Relaxed surfaces of ZnBe3Te4 (C2)

Miller indices refer to the conventional cell with roughly a = 12.9 Å, b = 5.8 Å, c = 11.5 Å, beta = 116.6°. A slab's termination, or an adsorbate's site, needn't be the most stable one. Unless it was free, the lattice is the bulk crystal's, which may come from another functional.

A (102) slab (30 Be, 40 Te and 10 Zn atoms), relaxed in r2SCAN:
80
Lattice="5.7792 0 0 0 32.6118 0 0 0 22.6454" pbc="T T F"
Te 0.093 3.881 7.032
Te 0.107 8.312 7.03
Te 5.641 12.27 6.95
Te 5.606 32.511 6.956
Te 0.131 16.213 7.126
Te 0.088 20.571 7.153
Te 5.76 28.494 7.248
Te 5.738 24.489 7.278
Zn 4.685 6.101 7.591
Be 4.637 1.952 7.677
Be 4.653 10.236 7.672
Be 4.658 14.289 7.725
Zn 4.67 18.377 7.733
Be 4.61 30.505 7.772
Be 4.632 22.475 7.856
Be 4.612 26.499 7.868
Be 1.337 4.026 9.145
Be 1.347 8.205 9.147
Te 2.629 6.113 9.152
Te 2.881 10.129 9.25
Zn 1.315 12.256 9.154
Zn 1.291 32.586 9.152
Te 2.859 2.1 9.253
Te 2.871 14.383 9.294
Be 1.337 16.318 9.267
Be 1.321 20.433 9.279
Be 1.341 24.425 9.313
Te 2.702 26.469 9.275
Be 1.334 28.504 9.303
Te 2.827 30.451 9.338
Te 2.684 18.373 9.382
Te 2.791 22.429 9.372
Te 0.001 3.981 11.243
Zn 4.242 6.124 11.232
Te 0.003 8.268 11.239
Te 5.548 0 11.323
Be 4.233 2.059 11.29
Be 4.255 10.206 11.287
Be 4.225 14.292 11.337
Te 5.689 16.306 11.323
Be 4.225 18.32 11.308
Te 5.619 20.362 11.276
Te 5.619 12.25 11.369
Be 4.255 22.406 11.358
Te 0.003 24.344 11.406
Zn 4.242 26.488 11.413
Te 0.001 28.631 11.402
Be 4.233 30.553 11.356
Te 2.827 2.161 13.308
Be 1.334 4.107 13.342
Be 1.341 8.187 13.332
Te 2.791 10.183 13.274
Te 2.684 14.239 13.264
Te 2.702 6.143 13.371
Be 1.321 12.179 13.367
Be 1.337 16.293 13.379
Te 2.871 18.229 13.352
Te 2.881 22.483 13.396
Te 2.859 30.512 13.392
Zn 1.291 0.026 13.493
Zn 1.315 20.356 13.491
Be 1.347 24.407 13.498
Te 2.629 26.499 13.493
Be 1.337 28.586 13.501
Be 4.612 6.112 14.777
Be 4.632 10.137 14.79
Be 4.61 2.107 14.874
Zn 4.67 14.235 14.912
Be 4.658 18.323 14.92
Be 4.653 22.376 14.973
Be 4.637 30.66 14.969
Zn 4.685 26.511 15.054
Te 5.76 4.118 15.397
Te 5.738 8.123 15.367
Te 0.088 12.041 15.492
Te 0.131 16.399 15.519
Te 0.107 24.3 15.616
Te 0.093 28.731 15.613
Te 5.606 0.101 15.69
Te 5.641 20.341 15.695

A (11-2) slab (18 Be, 24 Te and 6 Zn atoms), relaxed in r2SCAN with the first 16 atoms held:
48
Lattice="7.064 0 0 2.3687 13.3218 0 0 0 24.6742" pbc="T T F"
Te 4.765 6.727 11.211
Be 2.322 0.82 11.291
Te 2.219 3.272 11.316
Zn 4.709 4.111 11.301
Be 7.086 7.467 11.337
Be 2.345 10.834 11.334
Te 9.426 13.309 11.307
Te 7.129 9.924 11.421
Te 5.948 13.258 13.221
Be 5.882 0.779 13.337
Be 1.134 4.135 13.346
Te 8.108 6.593 13.382
Zn 3.513 7.495 13.378
Te 3.546 10.119 13.352
Be 5.915 10.807 13.362
Te 5.924 3.24 13.463
Te 7.105 10.127 6.899
Te 4.476 6.637 7.099
Te 7.041 0.028 7.182
Te 2.275 3.363 7.158
Be 4.355 4.347 7.741
Zn 6.752 7.699 7.66
Be 2.064 11.048 7.726
Be 2.035 1.079 7.779
Te 5.949 3.27 9.144
Be 5.928 0.818 9.228
Be 1.187 4.119 9.229
Be 3.516 7.451 9.209
Zn 5.95 10.78 9.185
Te 3.566 0.095 9.293
Te 3.443 9.925 9.301
Te 1.236 6.575 9.398
Te 2.418 3.363 15.293
Te 7.081 9.951 15.349
Be 2.343 10.803 15.409
Te 9.313 13.248 15.378
Zn 2.395 0.739 15.458
Be 4.741 4.092 15.49
Te 4.783 6.575 15.519
Be 7.071 7.48 15.469
Be 3.239 7.73 16.91
Be 5.599 10.991 16.897
Be 5.499 0.956 16.961
Zn 0.803 4.404 17.01
Te 3.489 10.033 17.445
Te 5.649 3.243 17.612
Te 8.185 6.891 17.58
Te 5.88 13.21 17.693

A (210) slab (30 Be, 40 Te and 10 Zn atoms), relaxed in r2SCAN with the first 16 atoms held:
80
Lattice="11.5261 0 0 5.7593 16.3261 0 0 0 22.6657" pbc="T T F"
Te 14.499 10.202 11.212
Te 8.643 14.195 11.228
Zn 4.35 0.036 11.319
Te 8.553 1.935 11.316
Te 2.825 2.177 11.345
Be 4.349 4.114 11.315
Te 8.571 6.248 11.327
Be 4.344 8.154 11.339
Be 10.063 8.202 11.321
Be 15.825 12.266 11.309
Te 14.406 14.292 11.325
Be 15.82 16.324 11.35
Zn 10.06 4.083 11.354
Te 2.955 6.132 11.444
Be 10.106 12.248 11.357
Te 8.701 10.231 11.454
Te 8.571 10.092 6.909
Te 2.958 6.111 6.967
Te 8.454 2.186 7.094
Te 14.221 14.126 7.101
Te 8.464 14.46 7.115
Te 2.836 2.085 7.216
Te 8.548 6.143 7.219
Te 14.335 10.149 7.167
Be 3.947 8.123 7.741
Be 9.682 8.174 7.737
Zn 9.698 12.271 7.671
Zn 15.42 16.323 7.706
Be 3.942 0.056 7.77
Be 3.985 4.108 7.759
Be 9.657 4.113 7.757
Be 15.42 12.189 7.765
Be 7.209 2.055 9.208
Te 11.542 4.013 9.184
Zn 13.055 6.162 9.19
Zn 7.265 10.206 9.205
Be 13 10.223 9.236
Be 7.199 14.333 9.217
Be 13.016 14.261 9.242
Te 11.629 16.32 9.162
Be 1.473 2.052 9.264
Te 5.784 4.079 9.319
Be 7.192 6.111 9.269
Te 5.718 8.065 9.32
Te 11.476 8.281 9.297
Te 5.723 12.354 9.278
Te 0.073 0.031 9.412
Te 11.614 12.248 9.406
Te 11.491 0.113 13.344
Te 5.856 4.077 13.252
Te 11.557 8.092 13.272
Te 5.699 12.163 13.318
Be 7.231 2.041 13.41
Be 1.456 2.078 13.439
Be 7.202 6.13 13.398
Te 5.785 8.179 13.368
Be 7.196 10.214 13.443
Zn 13.064 10.241 13.447
Te 11.498 12.372 13.387
Be 13.004 14.326 13.414
Te 5.84 0.022 13.479
Te 11.615 4.119 13.503
Be 13.024 6.151 13.471
Zn 7.241 14.291 13.471
Be 9.682 0.023 14.868
Be 9.685 4.055 14.898
Be 3.976 8.258 14.93
Be 9.69 12.325 14.938
Be 15.471 12.253 14.909
Be 9.726 16.308 14.946
Zn 3.922 4.116 14.958
Zn 9.617 8.164 14.963
Te 2.725 1.917 15.537
Te 8.567 2.037 15.475
Te 8.418 5.969 15.53
Te 14.368 14.299 15.461
Te 2.752 6.32 15.579
Te 8.454 10.379 15.55
Te 14.458 10.257 15.692
Te 8.666 14.321 15.69

A (30-2) slab (30 Be, 40 Te and 10 Zn atoms), relaxed in r2SCAN:
80
Lattice="5.7792 0 0 0 32.6014 0 0 0 22.6335" pbc="T T F"
Te 2.713 2.03 6.96
Te 2.807 6.342 7.032
Te 3.013 22.364 7.034
Te 3.01 26.406 7.041
Te 2.921 10.272 7.147
Te 2.758 30.341 7.131
Te 2.947 14.306 7.177
Te 2.877 18.343 7.217
Zn 4.011 4.148 7.615
Be 4.027 8.255 7.728
Zn 4 32.524 7.659
Be 4.05 12.277 7.755
Be 4.034 16.335 7.791
Be 4.026 20.346 7.788
Be 4.044 24.387 7.751
Be 4.012 28.433 7.773
Be 1.592 2.048 9.141
Be 1.568 6.187 9.149
Te 0.091 8.189 9.239
Be 1.537 10.19 9.178
Te 0.172 12.237 9.16
Be 1.542 14.27 9.19
Te 0.161 16.294 9.2
Te 0.197 0.004 9.319
Te 0.221 4.108 9.265
Be 1.526 18.33 9.273
Zn 1.604 22.359 9.263
Zn 1.602 26.5 9.273
Te 0.019 28.607 9.343
Be 1.546 30.542 9.259
Te 0.018 20.262 9.364
Te 5.767 24.425 9.373
Te 3.076 2.046 11.139
Te 3.053 6.12 11.146
Be 4.47 4.093 11.187
Be 4.412 8.166 11.232
Be 4.444 32.586 11.248
Te 2.863 10.085 11.267
Zn 4.408 12.207 11.293
Te 2.793 14.267 11.317
Zn 4.408 16.327 11.341
Te 2.972 30.568 11.317
Te 2.863 18.449 11.366
Be 4.412 20.367 11.402
Be 4.47 24.441 11.447
Be 4.444 28.549 11.386
Te 3.053 22.414 11.487
Te 3.076 26.488 11.495
Te 5.767 4.108 13.26
Te 0.018 8.272 13.269
Te 0.197 28.53 13.314
Te 0.019 32.528 13.29
Zn 1.602 2.034 13.361
Zn 1.604 6.174 13.371
Be 1.526 10.203 13.361
Te 0.161 12.24 13.433
Be 1.542 14.264 13.444
Te 0.091 20.344 13.394
Te 0.221 24.426 13.368
Be 1.546 30.593 13.374
Te 0.172 16.297 13.473
Be 1.537 18.344 13.456
Be 1.568 22.346 13.484
Be 1.592 26.486 13.492
Be 4.026 8.188 14.846
Be 4.034 12.199 14.843
Be 4.012 0.101 14.86
Be 4.044 4.147 14.882
Be 4.05 16.256 14.878
Be 4.027 20.279 14.905
Zn 4.011 24.386 15.019
Zn 4 28.611 14.974
Te 2.877 10.191 15.417
Te 2.947 14.228 15.456
Te 2.921 18.262 15.487
Te 2.758 30.794 15.503
Te 3.01 2.127 15.593
Te 3.013 6.17 15.6
Te 2.807 22.192 15.601
Te 2.713 26.503 15.674
